Relaxed structures: Cmmm BiTi8O7(010) on Im-3m Mo(100)

2 cells of BiTi8O7(010) on 5 of Mo(100), with [001] along [001]; the film is strained by +4.5% and +1.0% in the plane and −1.3% along its normal. The learned potential PET-MAD placed the film on the substrate, for up to three pairs of terminations. DFT then relaxed up to 6 Å on each side of the interface, with the rest of the substrate held and the rest of the film rigid, and the same atoms of each slab alone.

The interface (4 Bi, 40 Mo, 28 O and 32 Ti atoms), relaxed in r2SCAN+rVV10:
104
Lattice="3.1488 0 0 0 15.7441 0 0 0 40.96" pbc="T T F"
Mo 1.584 1.579 6.819
Mo 1.584 4.728 6.819
Mo 1.584 7.877 6.819
Mo 1.584 11.026 6.819
Mo 1.584 14.175 6.819
Mo 0.003 0 8.172
Mo 0.003 3.149 8.172
Mo 0.003 6.298 8.172
Mo 0.003 9.447 8.172
Mo 0.003 12.595 8.172
Mo 1.577 1.576 9.832
Mo 1.577 4.724 9.832
Mo 1.577 7.873 9.832
Mo 1.577 11.022 9.832
Mo 1.577 14.171 9.832
Mo 0 0 11.365
Mo 0 3.149 11.365
Mo 0 6.298 11.365
Mo 0 9.447 11.365
Mo 0 12.595 11.365
Mo 1.574 7.873 12.944
Mo 1.574 1.575 12.994
Mo 1.575 4.712 12.972
Mo 1.575 11.035 12.971
Mo 1.575 14.172 12.994
Mo 0 0.003 14.502
Mo 3.148 3.142 14.524
Mo 3.148 6.292 14.467
Mo 3.148 9.457 14.466
Mo 3.148 12.606 14.524
Mo 1.574 7.876 16.045
Mo 1.574 4.749 16.127
Mo 1.574 11.003 16.126
Mo 1.574 1.595 16.176
Mo 1.574 14.156 16.174
Mo 3.148 0.002 17.509
Mo 3.148 6.379 17.538
Mo 3.148 9.377 17.538
Mo 3.148 3.307 17.655
Mo 3.148 12.448 17.655
Ti 1.573 5.043 19.489
Ti 1.573 10.717 19.488
Ti 1.573 2.314 19.666
Ti 1.573 13.448 19.663
O 3.148 3.678 19.788
O 3.148 12.083 19.788
Bi 3.147 7.879 19.892
Bi 3.148 0.009 20.193
O 1.573 5.368 21.656
O 1.573 10.396 21.656
O 1.573 2.514 21.782
O 1.573 13.252 21.782
Ti 3.148 6.418 22.539
Ti 3.148 9.347 22.538
Ti 3.148 1.51 22.639
Ti 3.148 14.254 22.639
O 1.573 7.882 22.723
O 1.573 0.01 22.77
Ti 1.573 3.976 23.084
Ti 1.573 11.79 23.084
Ti 1.573 0.008 24.666
Ti 1.573 7.88 24.666
O 1.574 3.946 25.07
O 1.574 11.818 25.07
Ti 0 2.505 25.19
Ti 3.147 5.388 25.194
Ti 0 10.377 25.19
Ti 3.147 13.26 25.194
O 1.571 1.452 26.035
O 1.575 6.44 26.038
O 1.571 9.324 26.035
O 1.575 14.312 26.038
O 0.001 0.008 28.029
Ti 1.573 1.287 28.026
Bi 0 3.946 28.027
Ti 1.582 6.604 28.033
O 0.001 7.88 28.029
Ti 1.573 9.159 28.026
Bi 0 11.818 28.027
Ti 1.582 14.477 28.033
O 1.578 1.472 30.015
O 1.577 6.428 30.016
O 1.578 9.344 30.015
O 1.577 14.3 30.016
Ti 0.004 2.532 30.882
Ti 0.002 5.369 30.882
Ti 0.004 10.404 30.882
Ti 0.002 13.241 30.882
O 1.575 3.951 31.016
O 1.575 11.823 31.016
Ti 1.573 0.015 31.337
Ti 1.573 7.887 31.337
Ti 1.576 3.947 33.02
Ti 1.576 11.819 33.02
O 1.573 0.014 33.295
O 1.573 7.886 33.295
Ti 0.005 1.511 33.407
Ti 3.148 6.386 33.404
Ti 0.005 9.383 33.407
Ti 3.148 14.258 33.404
O 1.578 2.418 34.176
O 1.573 5.477 34.172
O 1.578 10.29 34.176
O 1.573 13.349 34.172

The strained slab of Cmmm BiTi8O7(010) alone (4 Bi, 28 O and 32 Ti atoms), relaxed in r2SCAN+rVV10:
64
Lattice="3.1488 0 0 0 15.7441 0 0 0 28" pbc="T T F"
Bi 0 0.018 6.649
Bi 0 7.89 6.649
O 3.148 3.954 6.692
O 3.148 11.826 6.692
Ti 1.574 2.626 6.986
Ti 1.573 5.283 6.986
Ti 1.574 10.498 6.986
Ti 1.573 13.155 6.986
O 1.574 2.563 8.89
O 1.574 5.346 8.89
O 1.574 10.435 8.89
O 1.574 13.219 8.89
Ti 3.148 1.44 9.692
Ti 3.148 6.469 9.692
Ti 3.148 9.312 9.692
Ti 3.148 14.341 9.692
O 1.574 0.018 9.816
O 1.574 7.891 9.816
Ti 1.574 3.955 10.281
Ti 1.574 11.827 10.281
Ti 1.573 0.017 11.81
Ti 1.573 7.889 11.81
O 1.574 3.954 12.214
O 1.574 11.826 12.214
Ti 0 2.514 12.334
Ti 3.147 5.396 12.338
Ti 0 10.386 12.334
Ti 3.147 13.268 12.338
O 1.571 1.46 13.179
O 1.575 6.449 13.182
O 1.571 9.332 13.179
O 1.575 14.32 13.182
O 0.002 0.017 15.173
Ti 1.574 1.296 15.17
Bi 0 3.954 15.171
Ti 1.582 6.613 15.177
O 0.002 7.889 15.173
Ti 1.574 9.168 15.17
Bi 0 11.826 15.171
Ti 1.582 14.485 15.177
O 1.578 1.48 17.159
O 1.577 6.436 17.16
O 1.578 9.352 17.159
O 1.577 14.308 17.16
Ti 0.004 2.541 18.026
Ti 0.002 5.377 18.026
Ti 0.004 10.412 18.026
Ti 0.002 13.249 18.026
O 1.575 3.96 18.16
O 1.575 11.832 18.16
Ti 1.573 0.023 18.481
Ti 1.573 7.895 18.481
Ti 1.577 3.955 20.164
Ti 1.577 11.827 20.164
O 1.573 0.022 20.439
O 1.573 7.894 20.439
Ti 3.148 6.395 20.548
Ti 3.148 14.267 20.548
Ti 0.005 1.52 20.551
Ti 0.005 9.392 20.551
O 1.578 2.427 21.32
O 1.573 5.485 21.316
O 1.578 10.299 21.32
O 1.573 13.357 21.316

The interface (4 Bi, 40 Mo, 28 O and 32 Ti atoms), relaxed in r2SCAN+rVV10:
104
Lattice="3.1488 0 0 0 15.7441 0 0 0 40.32" pbc="T T F"
Mo 1.584 1.579 6.597
Mo 1.584 4.728 6.597
Mo 1.584 7.877 6.597
Mo 1.584 11.026 6.597
Mo 1.584 14.175 6.597
Mo 0.003 0 7.949
Mo 0.003 3.149 7.949
Mo 0.003 6.298 7.949
Mo 0.003 9.447 7.949
Mo 0.003 12.595 7.949
Mo 1.577 1.576 9.61
Mo 1.577 4.724 9.61
Mo 1.577 7.873 9.61
Mo 1.577 11.022 9.61
Mo 1.577 14.171 9.61
Mo 0 0 11.143
Mo 0 3.149 11.143
Mo 0 6.298 11.143
Mo 0 9.447 11.143
Mo 0 12.595 11.143
Mo 1.575 4.724 12.715
Mo 1.575 1.558 12.759
Mo 1.575 7.89 12.759
Mo 1.574 11.022 12.764
Mo 1.575 14.17 12.764
Mo 3.148 3.134 14.218
Mo 3.148 6.314 14.218
Mo 3.148 9.458 14.32
Mo 0 12.596 14.274
Mo 3.148 15.736 14.319
Mo 1.574 4.725 15.807
Mo 1.574 1.541 15.943
Mo 1.574 7.909 15.943
Mo 1.574 11.031 15.907
Mo 1.574 14.163 15.905
Mo 3.148 3.163 17.221
Mo 3.148 6.286 17.221
Mo 3.148 12.601 17.341
Mo 3.148 0.045 17.544
Mo 3.148 9.406 17.544
O 3.148 11.197 19.019
O 3.148 14.006 19.018
O 3.148 3.312 19.235
O 3.147 6.151 19.239
Ti 1.573 2.029 19.345
Ti 1.573 7.436 19.325
O 3.148 0.67 19.81
O 3.148 8.789 19.81
Ti 1.573 10.245 19.877
Ti 1.573 14.96 19.877
Ti 3.148 4.73 20.495
Ti 3.148 12.602 20.47
Ti 3.148 0.801 21.845
Ti 3.148 8.655 21.844
O 3.148 12.601 22.414
O 3.148 4.727 22.46
Ti 1.573 11.144 22.498
Ti 1.574 14.058 22.5
Ti 1.573 3.308 22.558
Ti 1.574 6.148 22.565
O 3.147 2.151 23.287
O 3.148 7.306 23.288
O 3.147 10.032 23.27
O 3.148 15.168 23.273
O 1.575 0.791 25.279
Ti 3.147 2.07 25.276
Bi 1.573 4.729 25.277
Ti 0.006 7.388 25.283
O 1.575 8.664 25.279
Ti 3.147 9.942 25.276
Bi 1.573 12.601 25.277
Ti 0.006 15.26 25.283
O 3.145 2.233 27.271
O 3.147 7.225 27.271
O 3.145 10.105 27.271
O 3.147 15.097 27.271
Ti 1.572 3.293 28.113
Ti 1.572 6.165 28.116
Ti 1.572 11.165 28.113
Ti 1.572 14.037 28.116
O 3.146 4.729 28.237
O 3.146 12.601 28.237
Ti 3.146 0.794 28.642
Ti 3.146 8.666 28.642
Ti 3.146 4.727 30.18
Ti 3.146 12.599 30.18
O 3.144 0.793 30.618
O 3.144 8.665 30.618
Ti 1.572 2.197 30.719
Ti 1.572 7.258 30.716
Ti 1.572 10.069 30.719
Ti 1.572 15.13 30.716
O 3.148 3.298 31.539
O 3.145 6.157 31.537
O 3.148 11.17 31.539
O 3.145 14.029 31.537
Ti 3.147 3.409 33.43
Ti 3.144 6.031 33.425
Ti 3.147 11.281 33.43
Ti 3.144 13.903 33.425
O 1.571 4.72 33.652
O 1.571 12.592 33.652
Bi 1.576 0.786 33.772
Bi 1.576 8.658 33.772

The strained slab of Cmmm BiTi8O7(010) alone (4 Bi, 28 O and 32 Ti atoms), relaxed in r2SCAN+rVV10:
64
Lattice="3.1488 0 0 0 15.7441 0 0 0 28" pbc="T T F"
O 3.146 3.251 6.676
O 3.146 6.201 6.678
O 3.146 11.122 6.676
O 3.146 14.073 6.678
O 3.146 0.79 7.44
Ti 1.571 2.299 7.416
Ti 1.571 7.154 7.416
O 3.146 8.662 7.44
Ti 1.571 10.171 7.416
Ti 1.571 15.026 7.416
Ti 3.146 4.725 7.89
Ti 3.146 12.597 7.89
Ti 3.146 0.79 9.44
Ti 3.146 8.662 9.44
O 3.146 4.727 9.863
O 3.146 12.599 9.863
Ti 1.571 3.283 10
Ti 1.571 6.171 10.002
Ti 1.571 11.155 10
Ti 1.571 14.043 10.002
O 3.145 2.202 10.844
O 3.145 7.251 10.845
O 3.145 10.075 10.844
O 3.145 15.123 10.845
O 1.572 0.789 12.827
Ti 3.144 2.067 12.824
Bi 1.571 4.726 12.825
Ti 0.004 7.385 12.831
O 1.572 8.661 12.827
Ti 3.144 9.94 12.824
Bi 1.571 12.598 12.825
Ti 0.004 15.257 12.831
O 3.143 2.23 14.819
O 3.144 7.222 14.819
O 3.143 10.102 14.819
O 3.144 15.094 14.819
Ti 1.569 3.291 15.661
Ti 1.57 6.162 15.664
Ti 1.569 11.163 15.661
Ti 1.57 14.034 15.664
O 3.144 4.726 15.785
O 3.144 12.599 15.785
Ti 3.144 0.791 16.19
Ti 3.144 8.663 16.19
Ti 3.143 4.724 17.728
Ti 3.143 12.596 17.728
O 3.142 0.79 18.165
O 3.142 8.662 18.165
Ti 1.569 2.195 18.266
Ti 1.569 7.255 18.264
Ti 1.569 10.067 18.266
Ti 1.569 15.127 18.264
O 3.145 3.295 19.087
O 3.142 6.154 19.084
O 3.145 11.167 19.087
O 3.142 14.026 19.084
Ti 3.145 3.407 20.978
Ti 3.141 6.028 20.973
Ti 3.145 11.279 20.978
Ti 3.141 13.9 20.973
O 1.568 4.717 21.2
O 1.568 12.589 21.2
Bi 1.573 0.783 21.32
Bi 1.573 8.655 21.32
